Relaxed structures: Fm-3m MgSe(100) on C2/m Ga2O3(100)

5 cells of MgSe(100) on 4 of Ga2O3(100), with [031] along [021]; the film is strained by −0.2% and −4.7% in the plane and +1.6% along its normal. The learned potential PET-MAD placed the film on the substrate, for up to three pairs of terminations. DFT then relaxed up to 6 Å on each side of the interface, with the rest of the substrate held and the rest of the film rigid, and the same atoms of each slab alone.

The interface (64 Ga, 35 Mg, 96 O and 35 Se atoms), relaxed in r2SCAN+rVV10:
230
Lattice="6.0793 5.807 0 -6.0793 5.807 0 0 0 56" pbc="T T F"
O -4.56 4.522 7.313
O -1.52 4.522 7.313
O 1.52 4.522 7.313
O 4.559 4.522 7.313
O -4.562 7.026 7.294
O -1.522 7.026 7.294
O 1.518 7.026 7.294
O 4.557 7.026 7.294
Ga -3.042 5.777 7.571
Ga -0.002 5.777 7.571
Ga 3.038 5.777 7.571
Ga -0.002 11.584 7.571
Ga -1.52 2.866 8.172
Ga 1.519 2.866 8.172
Ga -1.52 8.673 8.172
Ga 1.519 8.673 8.172
O 0 2.854 9.234
O -3.04 8.661 9.234
O 0 8.661 9.234
O 3.039 8.661 9.234
O -3.04 5.8 9.462
O 0 5.8 9.462
O 3.04 5.8 9.462
O 0 11.607 9.462
Ga -4.559 5.769 10.476
Ga -1.52 5.769 10.476
Ga 1.52 5.769 10.476
Ga 4.559 5.769 10.476
Ga -3.042 2.958 11.182
Ga -0.002 2.958 11.182
Ga 3.038 2.958 11.182
Ga -0.002 8.765 11.182
O -1.522 4.153 11.317
O 1.518 4.153 11.317
O -1.522 9.96 11.317
O 1.518 9.96 11.317
O -1.521 1.573 11.387
O 1.519 1.573 11.387
O -1.521 7.38 11.387
O 1.519 7.38 11.387
O 0 2.749 13.206
O -3.04 8.556 13.206
O 0 8.556 13.206
O 3.04 8.556 13.206
O 0 0.141 13.294
O -3.04 5.948 13.294
O 0 5.948 13.294
O 3.04 5.948 13.294
Ga -4.559 7.16 13.374
Ga -1.52 7.16 13.374
Ga 1.52 7.16 13.374
Ga 4.559 7.16 13.374
Ga -3.04 4.341 14.182
Ga 0 4.341 14.182
Ga 3.04 4.341 14.182
Ga 0 10.148 14.182
O -1.52 4.299 15.22
O 1.52 4.299 15.22
O -1.52 10.106 15.22
O 1.52 10.106 15.22
O -1.52 1.485 15.304
O 1.52 1.485 15.304
O -1.52 7.292 15.304
O 1.52 7.292 15.304
Ga 0 1.442 16.343
Ga -3.04 7.249 16.343
Ga 0 7.249 16.343
Ga 3.04 7.249 16.343
Ga -4.559 4.431 17.151
Ga -1.52 4.431 17.151
Ga 1.52 4.431 17.151
Ga 4.559 4.431 17.151
O -3.04 5.643 17.231
O 0 5.643 17.231
O 3.04 5.643 17.231
O 0 11.45 17.231
O -3.04 3.035 17.319
O 0 3.035 17.319
O 3.04 3.035 17.319
O 0 8.842 17.319
O -1.52 4.206 19.147
O 1.52 4.206 19.147
O -1.52 10.013 19.147
O 1.52 10.013 19.147
O -1.52 1.599 19.235
O 1.52 1.599 19.235
O -1.52 7.405 19.235
O 1.52 7.405 19.235
Ga 0 2.811 19.315
Ga -3.04 8.618 19.315
Ga 0 8.618 19.315
Ga 3.04 8.618 19.315
Ga -4.559 5.799 20.123
Ga -1.52 5.799 20.123
Ga 1.52 5.799 20.123
Ga 4.559 5.799 20.123
O -3.04 2.943 21.246
O 0 2.943 21.246
O 3.04 2.943 21.246
O -3.04 5.756 21.162
O 0 5.756 21.162
O 3.04 5.756 21.162
O 0 8.749 21.246
O 0 11.563 21.162
Ga -1.52 2.9 22.284
Ga 1.52 2.9 22.284
Ga -1.52 8.707 22.284
Ga 1.52 8.707 22.284
Ga 0 0.081 23.092
Ga -3.04 5.888 23.092
Ga 0 5.888 23.092
Ga 3.04 5.888 23.092
O -4.559 7.1 23.172
O -1.52 7.1 23.172
O 1.52 7.1 23.172
O 4.559 7.1 23.172
O -4.559 4.492 23.26
O -1.52 4.492 23.26
O 1.52 4.492 23.26
O 4.559 4.492 23.26
O 3.033 3.1 25.119
O -3.034 5.638 25.063
O 0.024 5.672 25.087
O 3.033 5.692 25.098
O -0.023 11.471 25.092
O -3.028 3.04 25.175
O -0.018 3.064 25.155
O 0.02 8.884 25.187
Ga -1.518 4.264 25.264
Ga 1.507 4.281 25.262
Ga -1.523 10.09 25.254
Ga 1.54 10.067 25.256
Ga -3.039 7.277 25.919
Ga -0.071 1.463 26.034
Ga 0.074 7.266 26.045
Ga 3.04 7.263 26.102
O -4.562 7.22 26.922
O -1.518 7.246 26.926
O -4.508 4.324 27.197
O -1.497 4.337 27.202
O 1.497 4.426 27.197
O 4.517 4.436 27.188
O 4.538 7.229 27.165
O 1.547 7.261 27.174
Ga 3.005 4.393 28.246
Ga 0.002 10.17 28.157
Ga -3 4.34 28.258
Ga 0.002 4.364 28.287
Ga -4.52 7.222 28.79
Ga -1.56 7.301 28.795
O -3.011 6.017 29.027
O -3.069 8.515 28.993
O 0.083 0.143 29.085
Ga -1.414 1.426 29.123
O 0.103 2.69 29.104
O -0.103 6.026 29.129
Ga 1.415 7.286 29.137
O -0.082 8.574 29.066
O -2.885 2.817 29.385
O 2.906 5.903 29.39
Mg -2.513 3.244 31.51
Mg 2.547 5.452 31.512
Se 4.881 6.751 31.798
Se 1.224 7.752 31.778
Se 0.02 4.342 31.928
Se -3.688 5.54 32.006
Se -2.361 8.949 31.988
Mg 0.012 10.155 32.062
Mg 1.23 2.086 32.233
Mg -1.198 6.596 32.222
Se -2.416 3.182 34.724
Mg 0.016 4.343 34.672
Mg -3.623 5.476 34.725
Se 2.446 5.505 34.717
Mg -2.424 9.016 34.719
Se 0.014 10.149 34.725
Se 1.211 2 34.818
Se -1.176 6.687 34.812
Mg 4.817 6.676 34.781
Mg 1.294 7.818 34.794
Mg 1.232 2.02 37.525
Mg -2.415 3.181 37.525
Se 0.016 4.342 37.525
Se -3.631 5.504 37.525
Mg 2.448 5.504 37.525
Mg -1.199 6.665 37.525
Se 4.88 6.665 37.525
Se 1.232 7.827 37.525
Se -2.415 8.988 37.525
Mg 0.016 10.149 37.525
Se 1.232 2.02 40.296
Se -2.415 3.181 40.296
Mg 0.016 4.342 40.296
Mg -3.631 5.504 40.296
Se 2.448 5.504 40.296
Se -1.199 6.665 40.296
Mg 4.88 6.665 40.296
Mg 1.232 7.827 40.296
Mg -2.415 8.988 40.296
Se 0.016 10.149 40.296
Mg 1.232 2.02 43.066
Mg -2.415 3.181 43.066
Se 0.016 4.342 43.066
Se -3.631 5.504 43.066
Mg 2.448 5.504 43.066
Mg -1.199 6.665 43.066
Se 4.88 6.665 43.066
Se 1.232 7.827 43.066
Se -2.415 8.988 43.066
Mg 0.016 10.149 43.066
Se 1.232 2.018 45.794
Se -2.415 3.179 45.794
Se 2.448 5.502 45.794
Se -1.2 6.664 45.794
Se 0.016 10.148 45.794
Mg 0.018 4.343 45.915
Mg -3.629 5.505 45.915
Mg 4.882 6.666 45.915
Mg 1.234 7.828 45.915
Mg -2.413 8.989 45.915
Mg 1.229 2.017 48.445
Mg -2.418 3.178 48.445
Mg 2.445 5.501 48.445
Mg -1.202 6.662 48.445
Mg 0.013 10.146 48.445
Se 0.013 4.337 48.684
Se -3.634 5.498 48.684
Se 4.877 6.66 48.684
Se 1.229 7.821 48.684
Se -2.418 8.982 48.684

The strained slab of Fm-3m MgSe(100) alone (35 Mg and 35 Se atoms), relaxed in r2SCAN+rVV10:
70
Lattice="6.0793 5.807 0 -6.0793 5.807 0 0 0 30.24" pbc="T T F"
Se 0.022 4.335 6.711
Se -3.625 5.497 6.711
Se 4.886 6.658 6.711
Se 1.238 7.82 6.711
Se -2.409 8.981 6.711
Mg 1.238 2.013 6.968
Mg -2.41 3.174 6.968
Mg 2.454 5.497 6.968
Mg -1.194 6.658 6.968
Mg 0.022 10.142 6.968
Mg 0.023 4.336 9.503
Mg -3.625 5.497 9.503
Mg 4.886 6.658 9.503
Mg 1.239 7.82 9.503
Mg -2.409 8.981 9.503
Se 1.238 2.013 9.607
Se -2.409 3.174 9.607
Se 2.454 5.497 9.607
Se -1.193 6.658 9.607
Se 0.022 10.142 9.607
Mg 1.239 2.013 12.348
Mg -2.408 3.175 12.348
Se 0.023 4.336 12.348
Se -3.624 5.498 12.348
Mg 2.455 5.497 12.348
Mg -1.193 6.659 12.348
Se 4.887 6.659 12.348
Se 1.239 7.82 12.348
Se -2.409 8.982 12.348
Mg 0.023 10.143 12.348
Se 1.239 2.013 15.118
Se -2.408 3.175 15.118
Mg 0.023 4.336 15.118
Mg -3.624 5.498 15.118
Se 2.455 5.497 15.118
Se -1.193 6.659 15.118
Mg 4.887 6.659 15.118
Mg 1.239 7.82 15.118
Mg -2.409 8.982 15.118
Se 0.023 10.143 15.118
Mg 1.239 2.013 17.888
Mg -2.408 3.175 17.888
Se 0.023 4.336 17.888
Se -3.624 5.498 17.888
Mg 2.455 5.497 17.888
Mg -1.193 6.659 17.888
Se 4.887 6.659 17.888
Se 1.239 7.82 17.888
Se -2.409 8.982 17.888
Mg 0.023 10.143 17.888
Se 1.239 2.012 20.617
Se -2.409 3.173 20.617
Se 2.455 5.496 20.617
Se -1.193 6.657 20.617
Se 0.023 10.142 20.617
Mg 0.025 4.337 20.737
Mg -3.622 5.498 20.737
Mg 4.888 6.66 20.737
Mg 1.241 7.821 20.737
Mg -2.407 8.983 20.737
Mg 1.236 2.01 23.267
Mg -2.412 3.172 23.267
Mg 2.452 5.494 23.267
Mg -1.196 6.656 23.267
Mg 0.02 10.14 23.267
Se 0.02 4.331 23.506
Se -3.627 5.492 23.506
Se 4.884 6.654 23.506
Se 1.236 7.815 23.506
Se -2.412 8.976 23.506
